Crystal record: LiBaSF (P4/nmm)

This crystal was derived from NaBaTeF (P4/nmm; itself a constructed crystal) by replacing Te by S, then replacing Na by Li.

How was it computed?
We optimised the atoms and lattice with plane-wave r2SCAN in our DFT code, keeping the symmetry. We then ran the hybrid HSE06 (VASP) on the result. For comparison we relaxed it with PBEsol (our DFT code).

Computing times, on virtual CPUs of a shared AMD EPYC server
Method | k-points | One run
r2SCAN (our DFT code) | 6×6×3 | 28 s on 1 CPU
PBEsol (our DFT code) | 6×6×3 | 21 s on 1 CPU
r2SCAN+D4 (our DFT code) | 6×6×3 | 38 s on 1 CPU
CAM-B3LYP (VASP) | 3×3×2 | not given
HSE06 (VASP) | 3×3×2 | not given
HSE06+BSE (VASP) | 6×6×3 | not given
One run is the wall time to compute the 8-atom cell from scratch, at fixed geometry with those k-points, plus any analysis of its bands, orbitals and charges, which differs between methods. The time of a method with +BSE in its name includes its semilocal bands and screening, but not the run whose gap it borrows.

The formation energy's elemental references include the S8 molecule.

What does the calculation predict?
Band gap (eV): r2SCAN gives 4.08, HSE06 gives 4.65, PBEsol gives 3.53
Formation energy (eV/atom): r2SCAN gives −2.774, PBEsol gives −2.538
Volume per atom (Å³): r2SCAN gives 19.91, PBEsol gives 19.25
Mean static permittivity: r2SCAN gives 10.6, PBEsol gives 11.3
Bulk modulus (GPa): PBEsol gives 49
Harmonic-mean electron mass (m_e): r2SCAN gives 0.713, PBEsol gives 0.700

In r2SCAN the gap is direct; the valence edge is mainly S p. CAM-B3LYP typically makes a semiconductor's gap 2.5 eV too wide. The hybrid CAM-B3LYP in the program VASP disagrees on the band gap, giving 7.69 eV. HLE16 in the program VASP disagrees on the harmonic-mean electron mass, giving 0.908 m_e. Excitons were added by the Bethe-Salpeter equation (HSE06+BSE, in VASP), on PBEsol bands moved rigidly to the gap of HSE06. In tests, such excitons' binding energies lay up to 35% above those of published calculations. The ions are held still. In a polar crystal their screening weakens the real binding, at times severalfold if it is well under 1 eV. The equation's k-mesh and limited bands can put its refractive index 5% off, or 10% near the absorption edge. HSE06's gap is often 1 to 3 eV too narrow in a wide-gap crystal, and about 1 eV in a thin film, which puts the excitons too low by as much, and an index up to 15% too high. In HSE06+BSE, the lowest direct exciton's binding energy is 0.59 eV and the mean refractive index at 589 nm is 2.14. The binding energy counts from the smallest direct gap, and that exciton is dark or weak.

What is known of its stability?
At 0 K, r2SCAN finds no imaginary vibration at the zone centre.

Where are the atoms?
The crystal is tetragonal, P4/nmm (No. 129, origin choice 1), with a = 4.178 Å, c = 9.128 Å. Its sites are F 2b (0, 0, 1/2); Li 2a (0, 0, 0); S 2c (0, 1/2, 0.148); Ba 2c (1/2, 0, 0.326). Ba has 4 F at 2.62 Å.